Relaxed point defects in RbNa2Bi (Pmmn)

Each is one defect in a periodic cell, named by the atoms that it adds and removes. Nearby atoms may have rearranged, and its site needn't be the most stable one. Unless it was free, the lattice is the bulk crystal's, which may come from another functional.

One interstitial F atom (Bi24FNa48Rb24, charge -1), relaxed in r2SCAN+rVV10:
97
Lattice="0 -14.8121 0 16.3963 0 0 0 -7.4061 14.6974" pbc="T T T"
Rb 1.595 -5.545 0.586
Rb 6.606 -5.546 0.586
Rb 12.303 -5.547 0.647
Rb 1.432 -12.946 0.696
Rb 6.77 -12.946 0.696
Rb 12.3 -12.942 0.692
F 4.101 -5.541 1.519
Bi 1.366 -9.213 2.128
Bi 6.833 -9.213 2.129
Bi 12.298 -9.21 2.092
Bi 1.363 -1.881 2.118
Bi 6.836 -1.881 2.118
Bi 12.298 -1.872 2.075
Na 4.102 -7.29 2.749
Na 4.1 -15.186 2.84
Na 9.564 -15.062 2.769
Na 15.033 -15.061 2.769
Na 9.563 -10.827 2.805
Na 15.031 -10.827 2.806
Na 9.516 -7.564 2.808
Na 15.08 -7.565 2.806
Na 4.1 -3.805 2.768
Na 9.518 -3.53 2.799
Na 15.078 -3.527 2.802
Na 4.099 -10.726 2.859
Na 1.358 -14.599 4.528
Na 6.837 -14.599 4.527
Na 12.297 -14.597 4.522
Na 1.362 -11.342 4.506
Na 6.836 -11.343 4.506
Na 12.297 -11.318 4.524
Na 12.297 -3.926 4.545
Na 1.422 -7.178 4.619
Na 6.774 -7.177 4.621
Na 12.297 -7.169 4.556
Na 1.411 -3.932 4.606
Na 6.787 -3.932 4.606
Bi 4.099 -12.969 5.178
Bi 9.572 -12.964 5.217
Bi 15.022 -12.964 5.217
Bi 9.568 -5.551 5.279
Bi 15.026 -5.552 5.279
Bi 4.098 -5.554 5.597
Rb 4.097 -16.681 6.621
Rb 9.557 -16.667 6.625
Rb 15.033 -16.667 6.626
Rb 4.097 -9.254 6.617
Rb 9.556 -9.254 6.634
Rb 15.033 -9.255 6.635
Rb 1.418 -12.955 8.01
Rb 6.785 -12.955 8.009
Rb 12.3 -12.95 7.996
Rb 12.299 -5.544 8.036
Rb 1.278 -5.547 8.085
Rb 6.923 -5.547 8.083
Bi 1.339 -16.682 9.387
Bi 6.859 -16.683 9.386
Bi 12.297 -16.66 9.408
Bi 1.34 -9.224 9.392
Bi 6.859 -9.222 9.394
Bi 12.297 -9.236 9.43
Na 4.099 -18.375 10.023
Na 4.101 -15.106 10.014
Na 4.1 -10.816 10.018
Na 4.099 -7.539 10.021
Na 9.571 -18.272 10.145
Na 15.024 -18.273 10.144
Na 9.568 -15.024 10.094
Na 15.027 -15.024 10.094
Na 9.564 -10.877 10.111
Na 15.032 -10.877 10.111
Na 9.575 -7.615 10.14
Na 15.021 -7.617 10.139
Na 1.368 -14.583 11.784
Na 6.829 -14.584 11.783
Na 12.296 -14.593 11.844
Na 1.373 -11.345 11.782
Na 6.826 -11.345 11.782
Na 1.379 -18.714 11.874
Na 6.82 -18.713 11.874
Na 12.297 -18.716 11.89
Na 12.298 -11.325 11.851
Na 1.375 -7.199 11.879
Na 6.819 -7.198 11.881
Na 12.296 -7.179 11.928
Bi 4.099 -12.968 12.267
Bi 9.56 -12.965 12.55
Bi 15.035 -12.965 12.549
Bi 4.099 -20.365 12.563
Bi 9.555 -20.357 12.601
Bi 15.039 -20.358 12.599
Rb 9.532 -16.633 14.026
Rb 15.059 -16.635 14.025
Rb 4.097 -9.387 14.048
Rb 9.532 -9.289 14.013
Rb 15.059 -9.289 14.012
Rb 4.097 -16.536 14.06

One interstitial F atom (Bi24FNa48Rb24, atomic moments summing to 0.6 μB), relaxed in r2SCAN+rVV10:
97
Lattice="0 -14.8121 0 16.3963 0 0 0 -7.4061 14.6974" pbc="T T T"
Rb 12.313 -5.551 0.64
Rb 1.579 -5.548 0.592
Rb 6.611 -5.545 0.59
Rb 1.42 -12.954 0.695
Rb 6.772 -12.952 0.7
Rb 12.294 -12.947 0.693
F 4.097 -5.539 1.507
Bi 1.368 -9.211 2.129
Bi 6.836 -9.202 2.134
Bi 12.3 -9.21 2.086
Bi 1.361 -1.88 2.118
Bi 6.835 -1.879 2.122
Bi 12.295 -1.872 2.072
Na 4.103 -7.303 2.711
Na 4.099 -3.779 2.716
Na 4.097 -15.158 2.839
Na 9.561 -15.054 2.762
Na 15.032 -15.054 2.761
Na 9.566 -10.825 2.81
Na 15.03 -10.83 2.808
Na 15.082 -7.56 2.8
Na 9.55 -7.534 2.768
Na 9.536 -3.525 2.792
Na 15.047 -3.523 2.793
Na 4.1 -10.727 2.872
Na 1.355 -14.602 4.536
Na 6.838 -14.604 4.539
Na 12.296 -14.597 4.522
Na 1.363 -11.339 4.513
Na 6.836 -11.34 4.51
Na 12.297 -11.32 4.526
Na 12.301 -7.182 4.548
Na 12.296 -3.934 4.535
Na 1.421 -7.196 4.619
Na 6.832 -7.199 4.624
Na 1.408 -3.938 4.591
Na 6.797 -3.938 4.6
Bi 4.099 -12.967 5.183
Bi 9.568 -12.966 5.214
Bi 15.024 -12.967 5.216
Bi 9.574 -5.556 5.277
Bi 15.031 -5.559 5.273
Bi 4.109 -5.563 5.569
Rb 4.101 -16.672 6.598
Rb 9.572 -16.67 6.621
Rb 15.024 -16.672 6.618
Rb 4.101 -9.259 6.622
Rb 9.565 -9.26 6.64
Rb 15.026 -9.259 6.639
Rb 1.408 -12.954 8.009
Rb 6.792 -12.954 8.007
Rb 12.298 -12.949 7.995
Rb 12.3 -5.552 8.042
Rb 1.266 -5.562 8.08
Rb 6.932 -5.561 8.088
Bi 1.348 -16.688 9.377
Bi 6.848 -16.683 9.38
Bi 12.296 -16.666 9.411
Bi 1.345 -9.229 9.395
Bi 6.851 -9.228 9.402
Bi 12.296 -9.243 9.443
Na 4.098 -18.38 10.031
Na 4.095 -15.107 9.987
Na 4.098 -10.824 10.02
Na 4.096 -7.551 10.034
Na 9.571 -18.271 10.148
Na 15.022 -18.272 10.149
Na 9.569 -15.012 10.07
Na 15.024 -15.014 10.068
Na 9.566 -10.88 10.117
Na 15.028 -10.881 10.115
Na 9.577 -7.629 10.137
Na 15.02 -7.633 10.129
Na 1.366 -14.598 11.788
Na 6.83 -14.596 11.791
Na 12.297 -11.354 11.847
Na 1.371 -11.348 11.784
Na 6.831 -11.348 11.786
Na 1.38 -18.734 11.869
Na 6.814 -18.736 11.867
Na 12.296 -18.743 11.884
Na 12.296 -14.61 11.851
Na 1.373 -7.212 11.892
Na 6.813 -7.222 11.905
Na 12.297 -7.192 11.942
Bi 4.099 -12.99 12.27
Bi 15.041 -12.979 12.543
Bi 4.097 -20.372 12.568
Bi 9.544 -20.369 12.6
Bi 15.042 -20.368 12.597
Bi 9.555 -12.981 12.552
Rb 9.534 -16.646 14.015
Rb 15.055 -16.644 14.017
Rb 9.532 -9.291 14.01
Rb 15.057 -9.286 14.006
Rb 4.096 -16.56 14.053
Rb 4.095 -9.373 14.05
